Relaxed structures from a DFT study of interstitial O near the interface of amorphous Al2O3 on amorphous InGa3Zn2O8

They can include metastable forms and reference structures, such as a clean host or a free molecule. Learned potentials proposed many of the starting structures, and made any amorphous part.

A periodic cell (Al52Ga30In10O159Zn20, charge -1, net moment 1 μB), relaxed in HSE06:
271
Lattice="11 0 0 0 11 0 0 0 25.3497" pbc="T T T"
Ga 8.347 3.903 0.204
O 7.823 9.378 0.215
O 0.254 9.889 0.261
In 2.523 3.888 0.386
Zn 7.458 0.326 0.736
Zn 3.573 0.701 0.71
O 5.566 7.183 0.655
Ga 5.529 5.242 0.946
Ga 9.54 9.102 0.91
Ga 3.424 7.319 0.989
O 3.665 5.449 1.12
O 8.873 5.482 1.122
O 5.759 3.183 1.224
In 10.902 6.191 1.21
O 1.478 7.7 1.189
O 9.034 2.844 1.548
Zn 10.975 2.872 1.621
O 0.322 0.978 1.705
O 2.925 2.324 1.709
O 3.265 10.117 1.754
Zn 1.42 9.694 1.871
O 8.933 10.546 2.139
O 6.241 0.389 2.258
O 9.812 7.801 2.294
O 0.618 4.518 2.358
Ga 5.995 2.142 2.71
Zn 8.198 6.385 2.736
O 5.969 5.551 2.761
O 3.901 7.796 2.752
Ga 10.243 0.415 3.1
O 7.209 8.008 3.11
Zn 8.778 3.668 3.233
Ga 5.574 7.303 3.388
Ga 2.829 2.049 3.516
Ga 3.828 9.88 3.471
In 7.246 10.016 3.507
O 0.315 9.852 3.557
Zn 4.662 4.596 3.818
O 7.341 2.528 3.884
O 4.618 2.561 3.948
Ga 10.604 8.12 3.928
O 0.825 6.759 4.012
O 2.843 0.359 4.137
Ga 1.147 4.82 4.083
O 9.971 1.833 4.27
O 8.713 5.25 4.276
Zn 2.735 7.118 4.278
O 5.386 9.667 4.4
O 2.971 5.201 4.55
O 1.657 2.95 4.578
O 2.92 8.893 4.988
Zn 1.537 10.29 5.044
O 8.59 10.693 4.972
Ga 8.222 1.54 5.185
O 5.076 7.155 5.183
O 5.791 4.378 5.415
O 9.969 8.124 5.628
Ga 5.393 2.605 5.844
O 0.396 4.703 5.839
Zn 10.709 2.801 5.887
O 6.512 1.099 5.956
Ga 4.541 8.766 5.99
In 7.744 4.834 6.077
Zn 10.866 6.501 6.414
O 8.71 2.878 6.468
In 2.353 3.916 6.507
Zn 4.9 5.82 6.543
O 3.755 2.244 6.75
In 9.082 9.647 6.766
O 0.951 10.504 6.795
O 4.48 10.354 7.011
Zn 2.288 0.856 7.284
O 7.099 9.167 7.262
Ga 6.266 10.797 7.255
O 1.004 2.439 7.4
O 9.284 5.631 7.405
O 1.35 7.228 7.396
O 3.502 5.133 7.637
O 6.576 5.891 7.627
O 6.032 3.171 7.656
O 4.339 7.955 7.781
Ga 0.99 8.945 7.807
O 8.952 0.347 8.078
O 10.211 8.922 8.436
Ga 4.672 2.003 8.488
In 7.93 2.276 8.509
Zn 2.885 6.739 8.594
O 6.193 0.889 8.762
In 6.263 7.712 8.821
Ga 3.984 9.733 8.778
O 3.362 0.714 8.954
Ga 5.821 4.617 9.021
O 2.204 9.347 9.075
Ga 0.475 2.613 9.183
O 9.769 3.169 9.413
Zn 9.043 5.1 9.385
O 7.447 4.04 9.667
Ga 9.638 0.018 9.799
O 4.628 3.258 9.817
O 1.707 3.869 9.807
O 5.514 9.477 9.803
O 0.291 0.883 9.905
O 5.092 6.14 9.893
O 7.99 7.202 9.899
Ga 9.664 7.933 9.895
O 10.425 6.296 10.181
Zn 1.985 0.035 10.261
Zn 6.313 0.119 10.618
O 8.237 1.024 10.594
O 2.455 6.886 10.686
Ga 3.157 3.296 10.847
O 9.816 9.489 10.965
In 0.971 5.371 11.154
O 3.01 9.874 11.414
O 2.495 1.759 11.603
In 9.132 2.669 11.577
Ga 4.341 6.392 11.607
Zn 7.744 6.304 11.71
O 0.008 3.555 11.933
Ga 2.277 8.34 11.939
O 3.484 4.692 12.042
O 5.363 1.011 12.085
O 8.364 4.555 12.239
O 6.006 6.972 12.316
Zn 3.662 0.249 12.566
O 10.277 1.181 12.848
Ga 1.071 1.571 12.812
Ga 9.845 9.082 12.802
O 8.463 7.857 12.919
O 0.643 8.303 12.941
O 3.506 7.466 13.025
O 0.676 5.63 13.248
Ga 6.205 1.907 13.399
Ga 6.696 8.252 13.489
O 1.935 0.099 13.564
O 8.037 2.171 13.639
O 6.015 3.721 13.64
Al 0.044 4.058 13.64
Zn 4.149 4.217 13.755
O 6.576 10.039 13.782
Al 7.866 4.103 13.858
O 1.268 2.879 14.084
Al 0.742 7.041 14.23
O 9.732 10.039 14.368
Ga 9.454 0.988 14.564
O 9.591 4.066 14.634
O 7.521 5.61 14.817
Al 3.75 7.504 14.838
O 5.542 1.391 15.111
O 4.231 5.723 15.06
O 5.809 7.622 15.086
O 3.368 9.308 15.111
Al 2.014 10.493 15.181
O 2.097 6.78 15.274
O 10.349 7.286 15.252
Al 6.494 10.863 15.302
O 3.323 3.446 15.493
Al 5.906 5.807 15.641
Al 8.81 6.494 15.731
Al 1.468 2.526 15.848
Al 9.98 9.002 15.829
O 8.097 0.381 15.894
O 10.565 1.913 15.91
Al 2.585 5.13 15.903
O 2.32 0.98 16.065
O 8.335 8.226 16.103
O 0.669 9.673 16.064
Al 4.819 2.714 16.166
O 0.899 4.286 16.181
Al 9.904 3.586 16.41
O 5.87 4.134 16.483
O 5.771 9.82 16.505
Al 6.644 8.236 16.722
Al 4.103 9.376 16.737
O 9.06 5.199 16.946
O 8.177 2.881 16.951
O 4.114 7.666 17.01
O 6.753 6.396 17.179
Al 7.396 4.423 17.358
Al 8.071 1.217 17.466
O 2.727 5.325 17.643
O 2.935 10.206 17.641
O 4.398 1.953 17.662
O 1.631 2.535 17.832
Al 1.173 9.622 17.805
Al 2.762 1.034 17.93
O 10.389 3.472 18.237
Al 1.257 4.361 18.224
Al 2.965 6.997 18.163
O 1.5 7.959 18.245
O 10.311 9.117 18.21
O 6.638 0.626 18.324
O 9.455 0.821 18.495
O 6.933 8.557 18.454
O 0.979 0.212 18.623
Al 0.021 1.817 18.569
O 0.203 5.751 18.593
Al 7.338 6.853 18.926
Al 9.558 5.071 18.966
Al 10.84 7.451 18.977
O 7.591 4.785 19.081
O 9.077 6.87 19.108
Al 5.235 1.558 19.205
Al 6.474 10.077 19.383
Al 9.556 10.263 19.372
O 3.509 0.932 19.668
O 4.821 9.365 19.659
O 3.563 6.826 19.796
O 1.953 4.272 20.038
O 6.051 2.919 20.13
O 6.056 6.454 20.09
O 8.051 10.08 20.233
O 0.552 1.898 20.29
Al 1.062 0.156 20.507
Al 6.233 4.71 20.51
O 5.826 0.474 20.62
O 2.181 9.752 20.604
O 9.864 4.705 20.691
O 0.275 7.497 20.696
Al 4.998 7.841 20.651
Al 3.861 10.469 20.68
Al 3.021 5.496 20.795
O 10.511 10.35 20.816
Al 1.402 3.066 21.219
O 4.447 4.594 21.371
Al 6.653 1.831 21.478
Al 0.14 5.823 21.538
Al 1.814 8.151 21.54
O 6.339 8.59 21.62
O 1.902 6.257 21.924
O 3.674 8.236 21.892
Al 7.69 9.58 21.895
O 8.324 2.347 21.982
O 7.258 4.88 22.03
Al 8.941 4.218 22.143
O 2.762 2.451 22.241
O 1.095 0.387 22.307
O 0.525 4.011 22.389
O 4.004 10.955 22.48
Al 4.213 3.383 22.641
Al 10.705 10.173 22.611
O 9.172 9.058 22.729
O 5.695 2.443 22.846
O 9.87 6.033 22.775
O 7.187 0.098 22.865
Al 2.567 0.833 23.049
O 0.889 8.816 23.045
Al 6.628 5.768 23.435
O 5.061 6.399 23.386
Al 8.505 1.358 23.47
Al 9.308 7.47 23.538
Al 4.272 7.917 23.488
Al 5.454 10.823 23.526
O 10.012 0.481 23.878
O 9.32 3.765 23.928
O 7.636 7.11 24.027
Al 0.083 3.973 24.052
O 5.434 9.159 24.137
O 4.092 3.473 24.404
O 2.938 8.009 24.643
O 2.16 0.553 24.706
Al 5.748 2.601 24.784
O 6.663 4.57 24.814
Al 1.107 8.377 24.784
O 5.167 0.863 24.925
O 7.563 1.92 24.872
O 0.586 2.592 25.032
O 0.945 5.146 25.025
O 10.312 7.704 24.984
Al 6.627 8.199 25.041
Al 0.436 0.747 25.199

A periodic cell (Al52Ga30In10O159Zn20, charge -2), relaxed in HSE06:
271
Lattice="11 0 0 0 11 0 0 0 25.3497" pbc="T T T"
Ga 8.371 3.948 0.21
O 7.849 9.387 0.209
O 0.268 9.903 0.254
In 2.518 3.9 0.427
O 5.571 7.193 0.622
Zn 7.506 0.34 0.748
Zn 3.588 0.692 0.71
Ga 5.535 5.25 0.947
Ga 9.563 9.106 0.916
Ga 3.458 7.346 0.975
O 3.678 5.471 1.106
O 8.931 5.514 1.105
O 5.777 3.187 1.224
In 10.967 6.207 1.249
O 1.513 7.725 1.166
O 9.027 2.872 1.55
Zn 10.959 2.866 1.635
O 0.329 0.98 1.71
O 2.975 2.31 1.703
O 3.287 10.09 1.724
Zn 1.432 9.709 1.87
O 8.951 10.564 2.133
O 6.236 0.37 2.231
O 0.739 4.478 2.293
O 9.837 7.82 2.297
Ga 6.004 2.124 2.7
O 5.996 5.565 2.748
Zn 8.241 6.398 2.732
O 3.943 7.802 2.745
Ga 10.263 0.41 3.124
O 7.231 8.018 3.081
Zn 8.755 3.662 3.261
Ga 5.608 7.309 3.407
Ga 3.853 9.847 3.446
Ga 2.88 2.034 3.51
In 7.261 10.025 3.5
O 0.341 9.849 3.552
Zn 4.737 4.592 3.842
O 0.874 6.733 3.82
O 7.368 2.459 3.857
Ga 10.656 8.092 3.94
O 4.658 2.563 3.957
Ga 1.209 4.803 4.042
O 2.878 0.333 4.103
Zn 2.748 7.106 4.247
O 9.995 1.84 4.275
O 8.723 5.259 4.254
O 5.406 9.648 4.389
O 1.712 2.939 4.548
O 3.03 5.204 4.527
O 2.937 8.869 4.974
Zn 1.57 10.285 5.037
O 8.615 10.679 4.96
Ga 8.245 1.527 5.198
O 5.122 7.149 5.197
O 5.892 4.377 5.423
O 10.056 8.123 5.638
O 0.453 4.713 5.768
Ga 5.443 2.618 5.868
Zn 10.668 2.877 5.91
O 6.532 1.089 5.964
Ga 4.553 8.756 5.993
In 7.826 4.95 6.154
O 8.71 2.859 6.469
In 2.357 3.898 6.476
Zn 4.887 5.781 6.525
Zn 10.784 6.406 6.588
O 3.77 2.238 6.737
In 9.07 9.6 6.752
O 0.976 10.492 6.783
O 4.483 10.354 6.998
O 7.079 9.149 7.243
Zn 2.283 0.863 7.272
Ga 6.271 10.791 7.264
O 0.996 2.443 7.389
O 9.227 5.713 7.411
O 1.345 7.202 7.404
O 3.484 5.111 7.624
O 6.022 3.155 7.679
O 6.453 5.883 7.698
O 4.302 7.965 7.782
Ga 0.984 8.924 7.786
O 8.911 0.319 8.071
O 10.208 8.931 8.432
Ga 4.659 2.001 8.491
In 7.913 2.277 8.492
Zn 2.88 6.714 8.591
O 6.176 0.88 8.77
In 6.222 7.702 8.827
Ga 3.962 9.731 8.759
O 3.342 0.715 8.948
Ga 5.801 4.622 9.049
O 2.183 9.347 9.068
Ga 0.458 2.608 9.166
Zn 9.017 5.113 9.209
O 9.749 3.148 9.403
O 7.438 4.04 9.693
Ga 9.615 0.013 9.787
O 4.604 3.255 9.825
O 1.679 3.871 9.807
O 5.478 9.479 9.803
O 0.27 0.88 9.894
O 5.027 6.14 9.929
Ga 9.617 7.927 9.861
O 7.918 7.289 9.96
Zn 1.955 0.019 10.24
O 10.345 6.292 10.2
Zn 6.298 0.11 10.615
O 8.218 1.017 10.6
O 2.396 6.876 10.693
Ga 3.127 3.308 10.848
O 9.802 9.485 10.953
In 0.907 5.378 11.13
O 2.966 9.876 11.422
In 9.097 2.708 11.522
O 2.475 1.765 11.605
Ga 4.328 6.381 11.639
Zn 7.742 6.288 11.686
O 10.984 3.558 11.923
Ga 2.248 8.328 11.923
O 5.349 0.995 12.098
O 3.469 4.684 12.061
O 8.34 4.548 12.267
O 6 6.931 12.358
Zn 3.631 0.256 12.553
O 10.253 1.207 12.843
Ga 1.047 1.578 12.805
Ga 9.827 9.073 12.775
O 8.461 7.838 12.944
O 0.627 8.304 12.948
O 3.489 7.472 13.024
O 0.65 5.626 13.242
Ga 6.19 1.891 13.409
Ga 6.694 8.232 13.495
O 1.91 0.111 13.574
Al 0.016 4.055 13.625
O 8.015 2.163 13.67
O 5.995 3.702 13.667
Zn 4.132 4.201 13.762
O 6.57 10.02 13.798
Al 7.848 4.086 13.877
O 1.248 2.887 14.085
Al 0.729 7.034 14.22
O 9.716 10.044 14.339
Ga 9.436 0.997 14.55
O 9.58 4.068 14.645
O 7.506 5.593 14.841
Al 3.734 7.501 14.835
O 5.531 1.377 15.129
O 4.217 5.718 15.065
O 5.798 7.616 15.101
O 3.345 9.303 15.118
O 10.339 7.282 15.247
Al 1.991 10.492 15.184
O 2.082 6.774 15.27
Al 6.489 10.853 15.311
O 3.31 3.438 15.502
Al 5.89 5.804 15.653
Al 8.804 6.486 15.729
Al 1.454 2.524 15.846
Al 9.961 9.002 15.78
O 8.095 0.367 15.904
O 10.555 1.913 15.914
Al 2.573 5.127 15.904
O 2.303 0.977 16.072
O 8.328 8.222 16.105
O 0.638 9.677 16.071
Al 4.811 2.708 16.173
O 0.891 4.284 16.196
Al 9.898 3.586 16.414
O 5.854 4.132 16.503
O 5.758 9.815 16.515
Al 6.635 8.233 16.728
Al 4.088 9.373 16.74
O 8.168 2.881 16.954
O 9.056 5.201 16.956
O 4.105 7.663 17.016
O 6.744 6.393 17.191
Al 7.389 4.426 17.362
Al 8.068 1.215 17.468
O 2.723 5.324 17.644
O 2.918 10.201 17.644
O 4.388 1.947 17.67
O 1.625 2.536 17.84
Al 1.152 9.62 17.814
Al 2.751 1.03 17.935
O 10.381 3.473 18.244
Al 1.252 4.361 18.225
Al 2.958 6.995 18.166
O 1.494 7.955 18.244
O 6.635 0.625 18.328
O 10.319 9.12 18.262
O 9.452 0.829 18.503
O 6.933 8.556 18.46
O 0.973 0.217 18.63
Al 0.018 1.822 18.576
O 0.201 5.752 18.601
Al 7.337 6.852 18.932
Al 9.555 5.071 18.972
Al 10.836 7.453 18.989
O 7.591 4.782 19.087
O 9.074 6.868 19.118
Al 5.23 1.554 19.211
Al 6.473 10.075 19.391
Al 9.559 10.277 19.39
O 3.501 0.927 19.675
O 4.816 9.366 19.652
O 3.564 6.826 19.796
O 1.955 4.276 20.042
O 6.051 2.916 20.133
O 6.055 6.451 20.093
O 8.052 10.09 20.237
O 0.554 1.906 20.296
Al 1.065 0.165 20.513
Al 6.234 4.707 20.516
O 5.823 0.473 20.623
Al 5.001 7.843 20.645
O 2.173 9.75 20.602
O 9.868 4.706 20.696
O 0.278 7.495 20.706
Al 3.855 10.46 20.684
Al 3.026 5.497 20.798
O 10.509 10.374 20.834
Al 1.409 3.071 21.226
O 4.45 4.592 21.37
Al 6.656 1.828 21.483
Al 0.147 5.822 21.547
Al 1.817 8.155 21.543
O 6.348 8.599 21.6
O 1.912 6.263 21.927
O 3.682 8.253 21.882
Al 7.698 9.585 21.898
O 8.328 2.354 21.979
O 7.265 4.884 22.031
Al 8.946 4.221 22.147
O 2.771 2.462 22.248
O 1.11 0.397 22.31
O 0.534 4.02 22.393
O 4.007 10.958 22.479
Al 10.712 10.187 22.624
Al 4.218 3.397 22.659
O 9.179 9.064 22.732
O 5.701 2.453 22.849
O 9.874 6.038 22.778
O 7.193 0.111 22.854
O 0.897 8.827 23.042
Al 2.579 0.845 23.056
O 5.075 6.408 23.347
Al 6.64 5.781 23.435
Al 8.515 1.373 23.472
Al 9.326 7.478 23.549
Al 4.293 7.928 23.475
Al 5.462 10.836 23.521
O 10.02 0.493 23.877
O 9.329 3.766 23.926
O 7.648 7.123 24.022
Al 0.096 3.986 24.06
O 5.46 9.169 24.12
O 4.1 3.488 24.418
O 2.96 8.026 24.622
O 2.167 0.563 24.708
Al 5.754 2.603 24.793
O 6.682 4.591 24.82
Al 1.126 8.388 24.78
O 5.164 0.872 24.911
O 7.568 1.918 24.871
O 0.588 2.601 25.038
O 0.962 5.167 25.013
O 10.335 7.715 24.984
Al 6.648 8.216 25.04
Al 0.447 0.759 25.208

A periodic cell (Al52Ga30In10O159Zn20, charge -2), relaxed in HSE06:
271
Lattice="11 0 0 0 11 0 0 0 25.3497" pbc="T T T"
Ga 8.373 3.958 0.219
O 7.848 9.38 0.184
O 0.266 9.891 0.233
In 2.518 3.9 0.419
O 5.567 7.191 0.608
Zn 7.517 0.331 0.742
Zn 3.586 0.688 0.699
Ga 5.537 5.247 0.945
Ga 9.557 9.087 0.901
Ga 3.457 7.346 0.971
O 3.68 5.469 1.103
O 8.929 5.525 1.098
O 5.783 3.188 1.222
O 1.515 7.724 1.163
In 10.968 6.204 1.264
O 9.023 2.872 1.541
Zn 10.958 2.846 1.62
O 0.342 0.958 1.677
O 2.976 2.305 1.681
O 3.284 10.082 1.707
Zn 1.421 9.727 1.862
O 8.948 10.531 2.113
O 6.276 0.386 2.243
O 0.731 4.462 2.287
O 9.827 7.813 2.289
Ga 6.048 2.142 2.704
O 5.999 5.567 2.746
Zn 8.224 6.348 2.744
O 3.947 7.806 2.742
Ga 10.249 0.413 3.081
O 7.241 8.002 3.095
Zn 8.877 3.564 3.332
Ga 5.608 7.309 3.412
Ga 3.846 9.846 3.431
Ga 2.894 2.031 3.488
In 7.27 10.014 3.508
O 0.33 9.849 3.554
Zn 4.721 4.582 3.818
O 0.843 6.724 3.796
O 4.669 2.548 3.94
O 7.336 2.52 3.925
Ga 10.637 8.097 3.928
Ga 1.225 4.769 4.032
O 2.865 0.327 4.077
O 9.92 1.851 4.146
Zn 2.708 7.123 4.209
O 8.727 5.225 4.276
O 5.399 9.653 4.377
O 1.777 2.969 4.532
O 3.042 5.244 4.496
O 2.923 8.87 4.972
Zn 1.562 10.309 5.039
O 8.621 10.662 4.98
Ga 8.308 1.527 5.18
O 5.16 7.164 5.211
O 5.824 4.375 5.432
O 10.022 8.103 5.637
Ga 5.447 2.586 5.837
O 0.554 4.807 5.79
O 6.555 1.076 5.965
Ga 4.541 8.757 5.978
In 7.75 4.945 6.121
In 2.388 3.873 6.439
O 8.613 2.834 6.518
Zn 4.867 5.799 6.521
Zn 10.797 6.478 6.557
O 3.755 2.204 6.722
Zn 10.39 3.531 6.666
In 9.092 9.632 6.771
O 0.95 10.501 6.791
O 4.496 10.338 6.998
Zn 2.175 0.927 7.304
O 9.41 5.333 7.346
O 7.107 9.152 7.277
Ga 6.278 10.785 7.254
O 1.349 7.222 7.428
O 0.969 2.562 7.515
O 3.499 5.089 7.633
O 5.988 3.152 7.675
O 6.504 5.892 7.664
O 4.301 7.955 7.78
Ga 0.994 8.941 7.809
O 8.925 0.32 8.122
O 10.211 8.892 8.426
Ga 4.631 1.995 8.474
In 7.867 2.256 8.532
Zn 2.885 6.697 8.582
Ga 3.96 9.73 8.745
O 6.151 0.869 8.772
In 6.224 7.709 8.817
O 3.309 0.72 8.933
Ga 5.785 4.611 9.022
O 2.187 9.352 9.094
Zn 9 5.126 9.243
Ga 0.489 2.626 9.318
O 9.751 3.137 9.426
O 7.425 4.043 9.681
Ga 9.608 0.04 9.838
O 4.609 3.236 9.83
O 5.467 9.469 9.809
O 1.706 3.907 9.889
O 5.045 6.136 9.909
O 7.947 7.229 9.909
Ga 9.629 7.937 9.885
O 0.278 0.88 9.976
O 10.364 6.296 10.193
Zn 1.978 0.015 10.265
Zn 6.267 0.106 10.621
O 8.193 1.03 10.627
O 2.427 6.886 10.713
Ga 3.164 3.313 10.888
O 9.793 9.489 10.969
In 0.919 5.406 11.163
O 2.992 9.878 11.444
O 2.484 1.769 11.623
In 9.082 2.709 11.554
Ga 4.331 6.394 11.625
Zn 7.732 6.293 11.682
O 10.968 3.562 11.934
Ga 2.268 8.337 11.948
O 5.346 1.004 12.108
O 3.506 4.697 12.079
O 8.327 4.558 12.268
O 6.001 6.962 12.332
Zn 3.638 0.26 12.582
Ga 1.047 1.565 12.813
Ga 9.832 9.074 12.799
O 10.254 1.191 12.852
O 8.46 7.842 12.934
O 3.501 7.473 13.043
O 0.631 8.298 12.952
O 0.661 5.624 13.263
Ga 6.199 1.894 13.417
Ga 6.694 8.239 13.496
O 1.911 0.101 13.581
Al 0.023 4.051 13.638
O 8.024 2.168 13.668
O 6.006 3.704 13.682
Zn 4.15 4.213 13.781
O 6.576 10.027 13.798
Al 7.85 4.095 13.884
O 1.253 2.879 14.085
Al 0.735 7.038 14.237
O 9.723 10.037 14.365
Ga 9.443 0.99 14.562
O 9.581 4.068 14.647
O 7.51 5.602 14.843
Al 3.744 7.506 14.851
O 5.535 1.378 15.132
O 4.223 5.723 15.081
O 5.806 7.618 15.101
O 3.362 9.31 15.125
Al 2.005 10.492 15.194
O 2.089 6.78 15.284
O 10.345 7.283 15.262
Al 6.492 10.854 15.315
O 3.316 3.441 15.505
Al 5.897 5.808 15.662
Al 8.807 6.489 15.738
Al 1.46 2.526 15.848
Al 9.972 9.001 15.82
O 8.097 0.371 15.905
O 10.56 1.913 15.916
Al 2.577 5.128 15.909
O 2.313 0.981 16.073
O 8.332 8.222 16.113
O 0.657 9.673 16.073
Al 4.815 2.71 16.177
O 0.895 4.284 16.188
Al 9.899 3.585 16.417
O 5.859 4.133 16.507
O 5.768 9.813 16.519
Al 6.643 8.233 16.735
Al 4.099 9.376 16.751
O 8.17 2.879 16.955
O 9.056 5.198 16.957
O 4.107 7.664 17.016
O 6.747 6.394 17.196
Al 7.392 4.422 17.368
Al 8.066 1.214 17.472
O 2.724 5.322 17.648
O 2.924 10.206 17.644
O 4.392 1.948 17.672
O 1.629 2.538 17.838
Al 1.165 9.62 17.813
Al 2.756 1.034 17.936
O 10.385 3.472 18.241
Al 1.254 4.36 18.229
Al 2.959 6.993 18.166
O 1.497 7.955 18.245
O 10.314 9.117 18.229
O 6.636 0.62 18.329
O 9.457 0.828 18.496
O 6.937 8.552 18.467
O 0.974 0.216 18.624
Al 0.02 1.821 18.573
O 0.201 5.751 18.59
Al 7.339 6.849 18.939
Al 9.558 5.069 18.972
Al 10.838 7.449 18.983
O 7.595 4.78 19.089
O 9.077 6.868 19.117
Al 5.233 1.548 19.212
Al 6.474 10.067 19.404
Al 9.565 10.274 19.377
O 4.807 9.362 19.634
O 3.5 0.925 19.674
O 3.566 6.82 19.794
O 1.952 4.275 20.041
O 6.058 2.907 20.131
O 6.054 6.444 20.093
O 8.063 10.1 20.231
O 0.556 1.904 20.291
Al 1.069 0.162 20.506
Al 6.233 4.699 20.517
O 5.821 0.464 20.619
Al 5.001 7.84 20.635
O 2.174 9.745 20.59
O 9.874 4.701 20.691
O 0.281 7.489 20.698
Al 3.856 10.453 20.68
Al 3.029 5.492 20.798
O 10.518 10.36 20.819
Al 1.407 3.069 21.225
O 4.45 4.582 21.364
Al 6.662 1.817 21.484
Al 0.151 5.818 21.545
Al 1.818 8.152 21.538
O 6.354 8.615 21.561
O 1.916 6.263 21.925
O 3.685 8.257 21.873
Al 7.706 9.589 21.89
O 8.333 2.353 21.973
O 7.266 4.878 22.027
Al 8.949 4.22 22.146
O 2.77 2.459 22.242
O 1.111 0.391 22.3
O 0.535 4.021 22.392
O 4.009 10.956 22.471
Al 10.715 10.179 22.613
Al 4.221 3.388 22.656
O 9.183 9.058 22.722
O 7.195 0.114 22.84
O 5.702 2.444 22.844
O 9.871 6.033 22.768
Al 2.58 0.84 23.046
O 0.899 8.82 23.033
O 5.078 6.408 23.323
Al 6.639 5.774 23.43
Al 8.521 1.378 23.47
Al 9.325 7.472 23.542
Al 4.289 7.924 23.468
Al 5.464 10.836 23.515
O 10.022 0.488 23.86
O 9.327 3.764 23.925
O 7.645 7.12 24.006
Al 0.093 3.985 24.06
O 5.462 9.164 24.099
O 4.104 3.486 24.414
O 2.959 8.017 24.613
O 2.171 0.55 24.694
Al 5.759 2.596 24.794
O 6.683 4.591 24.815
Al 1.124 8.38 24.776
O 5.166 0.865 24.908
O 7.566 1.907 24.865
O 0.593 2.593 25.02
O 0.959 5.164 25.014
O 10.336 7.703 24.975
Al 6.646 8.211 25.025
Al 0.451 0.748 25.186
